Relaxed surfaces of MnTa (R-3m)

Miller indices refer to the conventional cell with roughly a = 4.9 Å, c = 54.6 Å. A slab's termination, or an adsorbate's site, needn't be the most stable one. Unless it was free, the lattice is the bulk crystal's, which may come from another functional.

A (0001) slab (26 Mn and 26 Ta atoms), relaxed in r2SCAN with the first 24 atoms held:
52
Lattice="5.0246 0 0 0 8.5547 0 0 0 31.5379" pbc="T T F"
Mn 0 0.983 12.432
Mn 1.255 3.047 12.433
Mn 3.77 3.047 12.433
Mn 2.512 5.26 12.432
Mn 1.257 7.325 12.433
Mn 3.767 7.325 12.433
Ta 2.512 0.878 13.962
Ta 0 5.155 13.962
Mn 2.512 3.785 14.451
Mn 0 8.063 14.451
Ta 0 2.416 14.941
Ta 2.512 6.693 14.941
Mn 1.257 0.246 16.47
Mn 3.767 0.246 16.47
Mn 2.512 2.311 16.471
Mn 1.255 4.524 16.47
Mn 3.77 4.524 16.47
Mn 0 6.588 16.471
Ta 0 2.413 17.679
Ta 2.512 6.69 17.679
Ta 2.512 3.771 18.883
Ta 0 8.048 18.883
Ta 2.512 0.889 19.059
Ta 0 5.167 19.059
Mn 0 0.97 7.534
Mn 1.226 3.139 7.496
Mn 3.799 3.139 7.496
Mn 2.512 5.248 7.534
Mn 1.286 7.416 7.496
Mn 3.738 7.416 7.496
Ta 2.512 1.061 8.597
Ta 0 5.339 8.597
Ta 0 2.408 9.879
Ta 2.512 6.685 9.879
Ta 2.512 3.799 10.06
Ta 0 8.077 10.06
Ta 2.512 0.891 11.228
Ta 0 5.168 11.228
Ta 0 2.254 20.267
Ta 2.512 6.531 20.267
Mn 1.251 0.136 21.474
Mn 3.774 0.136 21.474
Mn 2.512 2.336 21.466
Mn 1.262 4.413 21.474
Mn 3.763 4.413 21.474
Mn 0 6.613 21.466
Ta 0 2.269 23.018
Ta 2.512 6.546 23.018
Ta 2.512 0.894 23.685
Ta 0 5.172 23.685
Ta 2.512 3.761 23.878
Ta 0 8.038 23.878

A (0001) slab (26 Mn and 26 Ta atoms), relaxed in r2SCAN with the first 24 atoms held:
52
Lattice="5.0246 0 0 0 8.5547 0 0 0 31.9792" pbc="T T F"
Mn 0 1.213 12.697
Mn 1.257 3.426 12.696
Mn 3.767 3.426 12.696
Mn 2.512 5.49 12.697
Mn 1.255 7.703 12.696
Mn 3.77 7.703 12.696
Ta 2.512 1.315 13.905
Ta 0 5.592 13.905
Ta 0 2.673 15.109
Ta 2.512 6.95 15.109
Ta 2.512 4.069 15.285
Ta 0 8.346 15.285
Ta 2.512 1.148 16.502
Ta 0 5.425 16.502
Mn 0 1.261 17.679
Mn 1.245 3.303 17.679
Mn 3.78 3.303 17.679
Mn 2.512 5.539 17.679
Mn 1.267 7.581 17.679
Mn 3.757 7.581 17.679
Ta 2.512 1.155 19.324
Ta 0 5.433 19.324
Ta 2.512 4.031 19.819
Ta 0 8.309 19.819
Ta 2.512 3.942 7.563
Ta 0 8.219 7.563
Mn 0 4.151 8.549
Mn 2.512 8.428 8.549
Mn 1.264 1.938 8.683
Mn 3.761 1.938 8.683
Mn 1.248 6.215 8.683
Mn 3.776 6.215 8.683
Ta 2.512 4.103 10.189
Ta 0 8.38 10.189
Mn 0 2.729 10.686
Mn 2.512 7.006 10.686
Ta 2.512 1.33 11.147
Ta 0 5.607 11.147
Ta 0 2.629 20.398
Ta 2.512 6.907 20.398
Mn 1.277 0.492 21.933
Mn 3.748 0.492 21.933
Mn 2.512 2.54 21.926
Mn 1.236 4.77 21.933
Mn 3.789 4.77 21.933
Mn 0 6.817 21.926
Ta 0 2.629 23.365
Ta 2.512 6.906 23.365
Ta 2.512 3.989 24.13
Ta 0 8.266 24.13
Ta 2.512 1.117 24.302
Ta 0 5.394 24.302
